Relaxed structures: Fm-3m KF(100) on P42/nmc ZrO2(100)

4 cells of KF(100) on 3 of ZrO2(100), with [001] along [001]; the film is strained by +2.2% and −1.4% in the plane and +0.1% along its normal. The learned potential PET-MAD placed the film on the substrate, for up to three pairs of terminations. DFT then relaxed up to 6 Å on each side of the interface, with the rest of the substrate held and the rest of the film rigid, and the same atoms of each slab alone.

The interface (28 F, 28 K, 66 O and 33 Zr atoms), relaxed in r2SCAN+rVV10:
155
Lattice="0 5.2012 0 -10.7875 0 0 0 0 50.4" pbc="T T F"
O -8.991 0.977 6.753
O -5.395 0.977 6.753
O -1.799 0.977 6.753
O -8.99 3.428 6.808
O -5.395 3.428 6.808
O -1.799 3.428 6.808
Zr -7.192 2.107 7.092
Zr -3.596 2.107 7.092
Zr 0 2.107 7.092
Zr -8.989 4.759 8.358
Zr -5.393 4.759 8.358
Zr -1.797 4.759 8.358
O -10.786 0.749 8.612
O -7.19 0.749 8.612
O -3.594 0.749 8.612
O -7.193 3.389 8.645
O -3.597 3.389 8.645
O -0.001 3.389 8.645
O -8.992 4.185 10.421
O -5.396 4.185 10.421
O -1.8 4.185 10.421
O -8.989 1.598 10.576
O -5.393 1.598 10.576
O -1.797 1.598 10.576
Zr -10.785 2.546 10.579
Zr -7.189 2.546 10.579
Zr -3.593 2.546 10.579
Zr -8.99 0 12.264
Zr -5.394 0 12.264
Zr -1.798 0 12.264
O -7.192 1.041 12.264
O -3.596 1.041 12.264
O 0 1.041 12.264
O -7.192 3.642 12.264
O -3.596 3.642 12.264
O 0 3.642 12.264
O -8.99 1.559 14.061
O -5.394 1.559 14.061
O -1.798 1.559 14.061
Zr -7.192 2.601 14.061
Zr -3.596 2.601 14.061
Zr 0 2.601 14.061
O -8.99 4.16 14.061
O -5.394 4.16 14.061
O -1.798 4.16 14.061
Zr -8.99 0 15.859
Zr -5.394 0 15.859
Zr -1.798 0 15.859
O -7.192 1.041 15.859
O -3.596 1.041 15.859
O 0 1.041 15.859
O -7.192 3.642 15.859
O -3.596 3.642 15.859
O 0 3.642 15.859
O -8.99 1.559 17.657
O -5.394 1.559 17.657
O -1.798 1.559 17.657
Zr -7.192 2.601 17.657
Zr -3.596 2.601 17.657
Zr 0 2.601 17.657
O -8.99 4.16 17.657
O -5.394 4.16 17.657
O -1.798 4.16 17.657
Zr -8.99 0 19.455
Zr -5.394 0 19.455
Zr -1.798 0 19.455
O -7.192 1.041 19.455
O -3.596 1.041 19.455
O 0 1.041 19.455
O -7.192 3.642 19.455
O -3.596 3.642 19.455
O 0 3.642 19.455
Zr -3.596 2.521 21.135
O -8.989 1.591 21.175
O -5.409 1.594 21.152
O -1.781 1.584 21.167
Zr -10.776 2.565 21.176
Zr -7.199 2.565 21.17
O -8.992 4.185 21.312
O -5.428 4.184 21.275
O -1.764 4.173 21.274
O -3.603 0.837 22.97
O -3.606 3.486 22.989
O -7.19 0.806 23.147
O -7.178 3.448 23.098
O -0.002 3.444 23.113
O -10.78 0.803 23.157
Zr -5.401 4.831 23.296
Zr -1.788 4.834 23.28
Zr -8.989 4.829 23.367
Zr -3.59 2.18 24.502
Zr -7.182 2.189 24.703
Zr -0.006 2.181 24.725
O -5.32 1.026 24.93
O -1.877 1.023 24.902
O -8.963 3.522 24.947
O -5.338 3.527 24.892
O -1.876 3.531 24.866
O -8.979 1.043 25
F -0.427 2.243 26.811
F -6.846 2.239 26.869
K -6.64 4.833 27.063
K -1.158 4.831 27.168
K -4.28 2.268 27.752
K -9.08 2.247 27.923
F -3.926 4.868 27.888
F -9.174 4.846 28.032
F -3.943 2.256 30.336
K -1.193 2.248 30.416
F -6.571 4.848 30.423
F -1.222 4.848 30.399
K -3.892 4.856 30.414
F -9.299 2.249 30.511
K -6.634 2.248 30.496
K -9.305 4.849 30.476
K -9.301 2.25 33.075
F -6.604 2.25 33.075
K -3.908 2.25 33.075
F -1.211 2.25 33.075
F -9.301 4.851 33.075
K -6.604 4.851 33.075
F -3.908 4.851 33.075
K -1.211 4.851 33.075
F -9.301 2.25 35.717
K -6.604 2.25 35.717
F -3.908 2.25 35.717
K -1.211 2.25 35.717
K -9.301 4.851 35.717
F -6.604 4.851 35.717
K -3.908 4.851 35.717
F -1.211 4.851 35.717
K -9.301 2.25 38.359
F -6.604 2.25 38.359
K -3.908 2.25 38.359
F -1.211 2.25 38.359
F -9.301 4.851 38.359
K -6.604 4.851 38.359
F -3.908 4.851 38.359
K -1.211 4.851 38.359
F -9.303 2.255 41.013
K -6.595 2.257 41.003
F -3.909 2.255 41.013
K -1.201 2.257 41.003
K -9.291 4.858 41.003
F -6.606 4.856 41.013
K -3.898 4.858 41.003
F -1.212 4.856 41.013
K -9.302 2.25 43.646
F -6.606 2.249 43.624
K -3.908 2.25 43.646
F -1.212 2.249 43.624
F -9.303 4.85 43.624
F -3.909 4.85 43.624
K -6.605 4.85 43.646
K -1.211 4.85 43.646

The strained slab of Fm-3m KF(100) alone (28 F and 28 K atoms), relaxed in r2SCAN+rVV10:
56
Lattice="0 5.2012 0 -10.7875 0 0 0 0 30.24" pbc="T T F"
K -9.283 2.259 7.191
F -6.586 2.258 7.209
K -3.889 2.259 7.191
F -1.192 2.258 7.209
F -9.283 4.859 7.209
K -6.586 4.859 7.191
F -3.889 4.859 7.209
K -1.192 4.859 7.191
F -9.283 2.259 9.83
K -6.585 2.259 9.838
F -3.89 2.259 9.83
K -1.192 2.259 9.838
K -9.282 4.859 9.838
F -6.586 4.859 9.83
K -3.889 4.859 9.838
F -1.193 4.859 9.83
K -9.282 2.258 12.479
F -6.585 2.258 12.479
K -3.888 2.258 12.479
F -1.191 2.258 12.479
F -9.282 4.859 12.479
K -6.585 4.859 12.479
F -3.888 4.859 12.479
K -1.191 4.859 12.479
F -9.282 2.258 15.12
K -6.585 2.258 15.12
F -3.888 2.258 15.12
K -1.191 2.258 15.12
K -9.282 4.859 15.12
F -6.585 4.859 15.12
K -3.888 4.859 15.12
F -1.191 4.859 15.12
K -9.282 2.258 17.762
F -6.585 2.258 17.762
K -3.888 2.258 17.762
F -1.191 2.258 17.762
F -9.282 4.859 17.762
K -6.585 4.859 17.762
F -3.888 4.859 17.762
K -1.191 4.859 17.762
F -9.284 2.263 20.416
K -6.575 2.265 20.406
F -3.89 2.263 20.416
K -1.182 2.265 20.406
K -9.272 4.866 20.406
F -6.587 4.864 20.416
K -3.879 4.866 20.406
F -1.193 4.864 20.416
K -9.282 2.258 23.049
F -6.587 2.257 23.027
K -3.889 2.258 23.049
F -1.193 2.257 23.027
F -9.284 4.858 23.027
K -6.586 4.859 23.049
F -3.89 4.858 23.027
K -1.192 4.859 23.049
